Relaxed structures: amorphous Ge38Sn5Se57

A learned potential made each cell by melting and quenching, and DFT then relaxed it at 0 K.

A cell of the glass, with its volume free (38 Ge, 57 Se and 5 Sn atoms), relaxed in r2SCAN+rVV10:
100
Lattice="14.1602 0 0 0 14.1602 0 0 0 14.1602" pbc="T T T"
Ge 3.416 0.305 0.107
Ge 4.289 9.312 0.279
Ge 7.574 11.043 0.473
Ge 6.657 0.327 0.707
Se 5.488 2.484 0.67
Se 9.907 9.52 0.669
Se 10.558 13.071 0.979
Se 1.548 2.685 1.131
Ge 8.185 7.679 1.088
Ge 9.292 3.31 1.278
Ge 1.754 11.542 1.739
Ge 3.65 3.232 2.02
Se 4.244 5.542 1.987
Se 11.546 4.089 2.109
Ge 12.885 13.845 2.052
Ge 9.689 0.833 2.289
Se 3.158 13.508 2.47
Se 4.992 9.369 2.796
Se 7.49 13.923 2.826
Se 13.78 11.747 2.931
Se 8.076 4.408 3.247
Se 1.34 7.863 3.198
Sn 1.136 1.003 3.257
Se 10.685 7.481 3.348
Ge 2.697 9.863 3.449
Ge 10.241 5.152 3.709
Se 11.416 0.285 3.941
Ge 2.974 6.304 3.877
Ge 6.374 7.261 3.963
Se 13.977 3.934 4.144
Se 3.484 2.482 4.313
Se 10.184 10.785 4.528
Ge 2.031 4.322 4.957
Ge 9.819 8.486 5.335
Se 4.45 7.053 5.556
Ge 12.576 10.213 5.891
Se 8.948 0 5.975
Se 7.663 7.943 6.029
Ge 2.476 10.202 5.968
Se 10.6 4.773 6.066
Ge 12.768 3.815 6.21
Se 1.603 12.494 6.279
Se 5.162 13.944 6.348
Se 6.42 3.181 6.35
Ge 9.854 12.017 6.572
Se 12.384 1.627 6.988
Se 0.911 8.626 6.983
Se 11.304 8.408 7.142
Se 1.88 1.744 7.431
Ge 1.945 4.13 7.41
Se 11.977 12.141 7.538
Ge 7.262 13.445 7.49
Ge 6.158 5.377 7.631
Se 4.271 10.41 7.579
Ge 3.536 12.649 7.616
Se 13.976 5.142 7.823
Se 8.006 11.236 7.892
Sn 8.832 2.625 7.955
Ge 5.211 1.877 8.073
Se 3.545 5.233 8.79
Se 7.156 0.708 9.346
Ge 12.688 2.16 9.331
Ge 1.599 8.832 9.285
Se 5.575 7.982 9.445
Se 7.331 4.353 9.612
Ge 1.811 0.983 9.705
Ge 12.409 10.075 9.868
Se 0.788 11.076 9.871
Se 3.523 13.517 9.851
Se 13.782 0.02 9.962
Se 10.53 1.528 10.192
Se 13.759 7.674 10.227
Ge 4.451 3.485 10.458
Se 11.036 5.102 10.539
Ge 3.649 8.236 10.757
Sn 13.925 4.193 10.918
Se 9.923 8.51 10.867
Sn 7.08 6.585 11.256
Se 2.168 2.552 11.402
Se 4.062 10.509 11.563
Ge 10.431 3.174 12.115
Ge 1.805 11.043 12.076
Se 12.211 11.127 12.152
Se 8.33 11.734 12.249
Ge 10.64 6.665 12.254
Se 5.002 5.125 12.431
Ge 0.119 7.592 12.58
Ge 10.104 10.173 12.555
Sn 12.905 0.102 12.705
Ge 9.926 13.694 12.775
Se 12.794 2.82 13.045
Ge 3.59 7.021 13.002
Se 1.512 13.165 13.039
Se 8.164 1.204 13.225
Se 1.519 5.804 13.241
Se 6.612 8.914 13.561
Se 8.987 5.818 13.739
Se 0.99 9.502 13.71
Se 12.345 7.055 13.824
Se 5.348 12.856 13.756

A cell of the glass, with its volume free (38 Ge, 57 Se and 5 Sn atoms), relaxed in r2SCAN+rVV10:
100
Lattice="14.1012 0 0 0 14.1012 0 0 0 14.1012" pbc="T T T"
Ge 9.381 1.973 0.422
Ge 12.197 8.188 0.439
Se 3.683 0.797 0.465
Ge 1.637 6.122 0.666
Ge 12.513 4.84 0.899
Se 7.403 6.455 0.888
Ge 6.007 11.246 0.944
Se 0.063 0.823 1.231
Sn 4.319 3.282 1.393
Sn 1.948 10.491 1.432
Se 12.33 10.299 1.491
Se 3.417 7.315 1.628
Se 7.306 2.62 1.801
Se 11.186 6.665 1.887
Se 11.189 2.991 2.024
Ge 2.184 0.642 2.274
Se 0.432 4.968 2.314
Se 6.712 9.418 2.308
Se 6.306 13.227 2.284
Ge 7.375 4.836 2.681
Ge 12.548 1.152 2.932
Se 2.382 12.602 3.356
Se 11.14 13.465 3.411
Se 2.867 2.404 3.694
Se 5.377 5.302 3.848
Sn 7.917 11.467 4.043
Se 9.214 5.05 4.085
Ge 4.683 13.229 4.204
Ge 9.251 2.529 4.332
Se 0.724 8.849 4.569
Ge 5.687 8.826 4.621
Se 13.686 2.105 4.761
Ge 2.256 6.8 5.106
Ge 12.775 12.384 5.126
Ge 12.992 7.25 5.157
Se 8.164 8.659 5.154
Se 6.95 2.287 5.428
Se 11.221 10.378 5.546
Se 5.455 11.252 5.469
Ge 4.079 1.291 5.842
Ge 6.276 4.598 6.037
Se 0.339 5.435 6.119
Se 8.583 13.327 6.291
Ge 1.941 10.006 6.62
Ge 12.303 1.65 6.658
Se 10.25 2.894 6.692
Se 2.052 0.089 6.785
Ge 8.256 6.015 7.017
Se 4.108 4.075 7.053
Ge 12.369 8.726 7.136
Ge 9.149 9.972 7.062
Se 12.056 13.525 7.205
Se 2.858 7.794 7.398
Ge 8.204 1.397 7.453
Ge 7.281 11.84 7.818
Se 6.719 7.788 8.009
Se 5.415 0.154 8.181
Se 14.01 10.416 8.156
Se 13.512 2.978 8.266
Ge 1.431 5.88 8.375
Se 10.362 8.313 8.392
Ge 3.13 0.205 8.856
Se 7.81 4.398 9.076
Ge 4.937 3.303 9.317
Ge 3.525 10.512 9.327
Se 13.445 6.931 9.421
Ge 6.607 6.277 9.756
Se 2.612 2.212 10.043
Se 8.227 12.912 10.04
Se 4.242 5.745 10.134
Se 10.925 11.191 10.139
Ge 6.838 1.012 10.169
Se 10.483 1.193 10.225
Ge 12.8 1.849 10.191
Ge 0.169 9.037 10.16
Se 2.645 12.596 10.397
Se 13.73 13.743 10.352
Se 5.663 10.099 10.561
Se 2.357 9.036 10.992
Ge 11.473 13.311 11.089
Ge 12.396 9.99 11.569
Ge 6.585 12.025 11.579
Se 7.639 7.126 11.725
Se 5.568 14.068 12.078
Se 13.509 2.834 12.181
Sn 12.319 5.299 12.172
Sn 1.669 0.572 12.272
Se 10.939 8.344 12.511
Ge 4.422 5.682 12.57
Se 5.877 3.704 12.654
Se 9.668 3.832 12.826
Ge 7.724 5.131 13.026
Se 2.36 4.547 13.129
Se 0.155 7.495 13.424
Se 7.803 11.193 13.479
Se 1.004 11.933 13.456
Se 11.33 13.305 13.456
Ge 12.822 11.443 13.553
Se 4.05 10.913 13.852
Ge 5.159 7.853 14.001

A cell of the glass, with its volume free (38 Ge, 57 Se and 5 Sn atoms), relaxed in r2SCAN+rVV10:
100
Lattice="14.0717 0 0 0 14.0717 0 0 0 14.0717" pbc="T T T"
Ge 12.544 3.894 0.282
Ge 11.124 7.316 0.443
Ge 3.151 2.871 0.486
Ge 8.827 4.675 0.728
Se 5.265 1.555 0.877
Ge 13.05 10.778 0.912
Ge 5.631 5.552 1.408
Se 1.463 7.879 1.364
Se 0.365 4.464 1.585
Se 5.748 7.907 1.647
Ge 13.344 0.925 1.793
Se 10.828 4.2 1.911
Se 9.002 0.97 2.282
Ge 1.643 1.76 2.266
Se 3.587 4.726 2.323
Ge 0.154 12.691 2.439
Se 6.193 12.432 2.508
Se 7.348 4.444 2.565
Ge 7.926 9.088 2.564
Se 2.452 13.529 2.836
Ge 11.45 7.639 2.899
Se 12.709 9.663 3.077
Ge 11.247 1.062 3.224
Se 9.902 11.421 3.461
Ge 8.247 13.131 3.485
Se 3.268 10.03 3.663
Se 9.303 7.469 3.846
Se 12.464 5.882 4.234
Se 4.877 1.539 4.344
Ge 5.273 11.152 4.315
Sn 4.677 7.633 4.413
Se 1.506 2.733 4.506
Ge 11.351 13.055 4.524
Ge 3.773 3.774 4.795
Ge 10.21 4.381 4.769
Se 13.633 12.644 4.841
Se 6.826 9.41 4.865
Se 11.446 2.342 5.205
Ge 2.765 0.493 5.36
Ge 7.106 2.239 5.485
Se 1.499 6.377 5.599
Se 7.774 13.641 5.825
Se 6.78 5.61 5.898
Se 13.068 9.283 6.173
Ge 2.64 10.43 6.187
Ge 13.296 6.924 6.301
Se 4.486 12.198 6.264
Ge 10.058 13.125 6.63
Se 4.298 8.636 7.079
Se 10.229 4.768 7.325
Ge 8.597 6.775 7.502
Se 9.63 10.843 7.492
Ge 2.735 6.93 7.558
Se 6.223 2.34 7.788
Se 13.834 2.672 7.768
Ge 6.024 4.712 7.922
Ge 2.228 1.976 8.072
Ge 11.775 9.743 8.113
Ge 13.231 0.125 8.212
Se 10.5 0.564 8.363
Ge 12.285 5.866 8.374
Se 3.766 5.107 8.693
Se 2.005 13.542 8.774
Se 1.091 7.726 9.022
Se 11.058 7.766 9.293
Se 7.037 12.795 9.376
Se 12.845 11.266 9.459
Sn 9.16 3.169 9.552
Se 7.469 5.704 9.553
Ge 13.594 4.117 9.834
Sn 10.273 12.255 10.091
Se 5.167 9.565 10.163
Se 2.281 2.593 10.498
Se 13.042 0.356 10.67
Ge 1.307 0.457 10.831
Se 11.379 3.628 10.888
Ge 6.791 10.984 10.972
Se 5.865 1.946 11.112
Ge 2.162 7.7 11.203
Ge 7.063 14.017 11.417
Se 8.812 10.032 11.638
Ge 3.348 12.011 11.688
Se 0.199 8.891 11.912
Se 1.979 5.444 12.191
Sn 4.561 8.335 12.45
Se 9.185 14.051 12.366
Se 5.825 12.4 12.76
Se 2.036 13.689 12.919
Se 12.567 5.968 12.984
Se 5.684 5.091 13.138
Ge 6.339 2.782 13.293
Se 8.721 2.839 13.343
Se 12.731 1.671 13.645
Se 11.381 9.42 13.567
Se 8.929 6.831 13.807
Se 3.301 10.513 13.771
Ge 1.016 9.717 13.945
Ge 0.752 6.149 14.031
Sn 9.321 11.621 13.971
Se 11.902 12.587 13.95

A cell of the glass, with its volume free (38 Ge, 57 Se and 5 Sn atoms), relaxed in r2SCAN+rVV10:
100
Lattice="13.9302 0 0 0 13.9302 0 0 0 13.9302" pbc="T T T"
Se 5.272 9.089 0.067
Ge 11.853 11.893 0.055
Se 9.105 7.979 0.199
Se 0.327 3.245 0.418
Ge 2.994 8.506 0.44
Se 1.376 10.274 0.364
Se 13.144 7.227 0.52
Se 4.432 4.677 1.061
Ge 10.642 4.11 1.29
Ge 12.893 5.061 1.415
Se 10.988 1.743 1.515
Ge 8.955 12.455 1.736
Se 0.061 13.389 1.741
Se 3.776 1.132 1.929
Ge 13.351 1.659 2.066
Sn 5.73 6.808 2.139
Se 6.847 11.44 2.084
Ge 2.264 5.278 2.159
Ge 9.819 7.342 2.431
Se 2.984 7.735 2.731
Se 9.061 4.993 2.798
Se 10.675 11.302 2.846
Se 8.255 0.671 2.875
Ge 12.295 8.053 2.912
Se 3.721 11.172 2.87
Ge 4.977 3.12 3.072
Ge 4.067 13.441 3.562
Se 13.319 5.783 3.665
Se 8.127 8.502 3.741
Ge 6.547 13.085 3.795
Sn 12.825 12.692 4.135
Se 0.219 10.25 4.216
Se 13.756 2.182 4.278
Se 2.878 4.064 4.3
Ge 11.806 3.726 4.54
Ge 2.31 11.08 4.798
Ge 9.799 13.886 4.838
Se 6.279 5.608 4.861
Se 2.581 13.389 5.428
Ge 3.877 5.998 5.581
Se 11.122 9.285 5.608
Se 9.29 2.218 5.844
Se 7.801 12.514 5.788
Ge 9.016 8.194 5.906
Se 5.27 1.801 5.99
Se 3.352 9.729 6.464
Se 9.714 6.016 6.594
Se 0.573 6.74 6.551
Ge 6.439 3.979 6.693
Se 12.465 4.102 6.931
Se 1.487 2.394 7.05
Se 7.258 8.966 7.352
Ge 7.032 0.442 7.464
Ge 10.939 2.431 7.513
Ge 1.515 8.646 7.5
Se 4.283 4.757 7.86
Ge 11.803 9.005 7.911
Se 12.043 0.394 8.012
Ge 3.765 2.255 8.038
Se 13.844 10.202 8.281
Ge 8.125 5.356 8.517
Se 5.403 12.723 8.525
Ge 0.26 1.227 8.725
Sn 1.331 5.179 8.739
Ge 11.432 6.591 8.657
Se 10.453 10.791 8.849
Ge 8.639 9.372 9.249
Se 1.45 13.128 9.152
Se 9.929 3.521 9.443
Se 2.8 7.737 9.35
Se 6.343 2.543 9.813
Se 8.946 13.623 9.824
Se 9.464 7.305 10.128
Ge 6.814 12.615 10.4
Se 0.191 2.726 10.52
Ge 8.464 1.897 10.661
Se 13.397 6.468 10.685
Sn 3.842 0.801 10.752
Se 7.444 10.355 11.108
Se 3.552 10.841 11.148
Ge 1.237 7.932 11.181
Ge 5.055 8.895 11.421
Ge 0.708 12.615 11.394
Se 6.59 5.924 11.599
Se 3.359 3.432 11.674
Ge 5.642 3.78 11.809
Se 12.394 13.346 11.751
Ge 0.542 10.161 12.023
Se 12.037 9.879 12.162
Sn 12.258 2.08 12.327
Se 5.974 13.508 12.41
Ge 11.28 7.471 12.612
Se 2.615 6.777 12.779
Se 2.119 13.803 12.884
Se 9.839 4.506 12.973
Ge 8.937 2.036 13.125
Ge 3.943 11.977 13.332
Se 9.517 12.681 13.427
Se 6.701 2.81 13.758
Ge 7.656 5.637 13.859

A cell of the glass, with its volume free (38 Ge, 57 Se and 5 Sn atoms), relaxed in r2SCAN+rVV10:
100
Lattice="14.0812 0 0 0 14.0812 0 0 0 14.0812" pbc="T T T"
Ge 1.487 2.129 0.139
Se 5.617 3.664 0.444
Ge 6.273 8.078 0.538
Se 11.92 8.341 0.603
Se 1.255 13.675 0.605
Ge 0.174 7.875 0.832
Se 5.08 10.239 0.853
Se 9.472 2.738 1.12
Se 8.584 12.448 1.344
Ge 13.008 13.889 1.26
Ge 7.333 0.527 1.397
Ge 11.602 5.98 1.426
Se 14.024 5.713 1.815
Se 4.855 13.966 1.843
Se 3.9 6.759 2.207
Se 1.181 9.522 2.273
Se 12.569 1.876 2.399
Se 2.166 2.995 2.454
Se 12.442 12.018 2.568
Se 7.568 5.67 2.806
Sn 4.938 2.225 3.312
Ge 2.444 8.04 3.591
Se 7.791 1.415 3.778
Ge 0.437 2 3.768
Se 11.139 6.062 3.845
Ge 5.646 6.527 3.831
Ge 9.364 12.36 3.897
Sn 12.43 8.686 4.163
Ge 8.915 7.068 4.418
Se 1.183 13.957 4.35
Se 3.439 11.599 4.502
Se 9.975 10.055 4.684
Se 7.021 11.868 4.727
Se 1.029 6.592 4.85
Ge 13.001 13.019 4.815
Se 6.039 8.569 5.041
Ge 3.774 9.353 5.186
Se 5.302 4.71 5.331
Se 10.464 2.492 5.354
Ge 6.966 14.036 5.508
Se 0.115 3.488 5.62
Se 0.013 10.929 5.649
Se 4.755 0.809 5.932
Ge 10.592 13.975 6.148
Ge 3.74 12.763 6.557
Ge 12.306 2.668 6.818
Se 8.881 5.948 6.767
Se 12.278 7.94 6.888
Sn 8.283 2.893 7.005
Ge 2.133 6.871 6.955
Ge 8.8 10.163 6.974
Ge 4.128 5.508 7.203
Se 2.815 9.115 7.35
Se 8.236 0.187 7.537
Ge 12.766 10.208 7.451
Ge 9.866 7.894 7.724
Se 12.271 0.591 7.892
Se 3.459 3.38 7.937
Se 10.823 11.55 7.874
Se 1.969 13.378 8.007
Se 5.174 11.711 8.118
Se 11.821 4.534 8.355
Se 5.636 6.659 8.669
Se 0.865 6.261 8.869
Ge 9.691 3.564 9.318
Se 13.955 10.419 9.5
Ge 2.015 4.252 9.572
Ge 3.681 12.902 9.648
Se 7.176 9.689 9.773
Se 0.585 2.355 9.911
Ge 4.839 8.878 9.935
Se 4.79 0.893 9.992
Se 10.457 7.274 9.975
Ge 12.102 12.227 10.137
Ge 8.602 5.616 10.413
Ge 12.771 3.634 10.455
Ge 5.7 5.295 10.829
Se 10.919 2.311 11.088
Se 10.619 10.753 11.432
Ge 7.836 8.074 11.457
Ge 12.684 9.179 11.506
Se 7.66 2.024 11.636
Se 3.204 4.585 11.552
Se 3.042 11.827 11.607
Se 13.275 5.56 11.693
Se 6.818 12.374 11.92
Sn 0.611 13.107 11.973
Ge 5.864 0.481 12.081
Se 5.352 7.459 12.141
Se 9.043 5.31 12.91
Se 1.616 7.584 13.098
Se 13.866 10.79 13.123
Ge 1.188 5.127 13.226
Se 11.726 13.947 13.391
Ge 7.832 3.3 13.623
Se 8.373 9.336 13.704
Ge 11.117 3.981 13.752
Ge 11.42 11.438 13.792
Sn 4.199 1.492 13.917
Ge 6.995 11.25 14.045

A cell of the glass, with its volume free (38 Ge, 57 Se and 5 Sn atoms), relaxed in r2SCAN+rVV10:
100
Lattice="14.0558 0 0 0 14.0558 0 0 0 14.0558" pbc="T T T"
Se 6.127 0.467 0.12
Se 9.951 13.097 0.124
Ge 13.97 1.628 0.213
Ge 1.76 6.355 0.403
Se 0.861 8.653 0.443
Se 11.121 9.741 0.661
Ge 6.307 2.787 0.751
Se 8.761 2.804 0.764
Se 14.016 4.824 0.915
Ge 12.504 7.571 0.852
Se 3.442 11.438 0.921
Se 7.579 10.251 0.985
Ge 8.347 0.4 1.14
Ge 8.935 7.96 1.316
Ge 5.603 8.865 1.436
Ge 1.793 13.032 1.413
Se 2.815 1.204 1.468
Ge 11.97 12.641 1.652
Se 6.558 6.619 2.031
Se 10.723 5.446 2.139
Se 12.298 1.132 2.243
Se 2.949 6.084 2.434
Se 5.536 3.076 2.92
Ge 1.22 4.498 2.92
Ge 11.075 9.687 3.028
Ge 4.602 10.653 3.003
Ge 8.803 4.103 3.091
Sn 5.106 0.388 3.207
Se 12.962 8.209 3.309
Se 7.948 13.934 3.391
Ge 1.826 2.149 3.455
Sn 7.736 11.146 3.65
Se 0.833 12.557 3.553
Se 9.25 8.378 3.818
Ge 13.964 0.682 3.928
Se 10.747 11.842 3.868
Se 2.749 9.609 4.22
Ge 11.285 6.491 4.284
Se 10.238 2.475 4.362
Se 13.676 4.884 4.707
Se 3.385 2.169 5.238
Se 6.218 7.819 5.33
Se 3.235 5.841 5.633
Ge 3.933 8.192 5.687
Se 5.341 12.526 6.141
Se 13.771 1.176 6.197
Se 8.648 5.333 6.248
Ge 9.004 2.94 6.274
Ge 0.995 5.984 6.367
Se 0.312 8.24 6.401
Se 6.811 2.005 6.488
Se 8.97 12.712 6.795
Se 10.129 8.553 7.061
Sn 6.089 5.791 7.285
Ge 6.988 13.808 7.323
Ge 2.273 1.515 7.427
Ge 10.799 6.169 7.383
Ge 3.475 13.24 7.541
Ge 11.856 0.446 7.783
Se 1.576 11.707 7.84
Se 10.69 2.717 7.937
Se 3.956 8.826 7.939
Sn 7.721 9.666 7.993
Se 12.323 11.229 8.074
Se 0.534 4.651 8.299
Ge 1.594 9.131 8.514
Se 4.173 2.851 8.614
Sn 12.366 8.618 8.723
Ge 10.255 12.561 9.035
Se 6.768 7.429 9.446
Ge 2.571 4.222 9.544
Se 6.526 0.067 9.7
Ge 4.487 12.788 9.694
Se 13.085 1.141 9.891
Se 7.621 3.735 9.989
Se 10.567 6.214 9.972
Se 9.045 10.652 10.219
Ge 9.867 2.863 10.323
Ge 1.291 11.951 10.326
Ge 12.788 12.057 10.432
Ge 8.308 5.948 10.463
Se 3.592 6.183 10.505
Se 5.39 10.756 10.466
Ge 12.376 3.458 10.926
Se 9.347 0.654 11.06
Se 2.749 13.689 11.088
Ge 7.319 12.095 11.343
Se 13.926 6.71 11.391
Se 2.333 9.993 11.409
Se 1.605 3.391 11.63
Se 12.367 9.915 11.661
Ge 11.595 0.134 11.955
Ge 1.912 5.701 12.09
Ge 0.378 8.897 12.121
Se 8.46 6.457 12.805
Se 11.838 2.399 13.129
Se 5.258 4.151 13.159
Se 4.819 8.06 13.285
Ge 6.267 6.231 13.724
Se 0.208 13.148 13.693
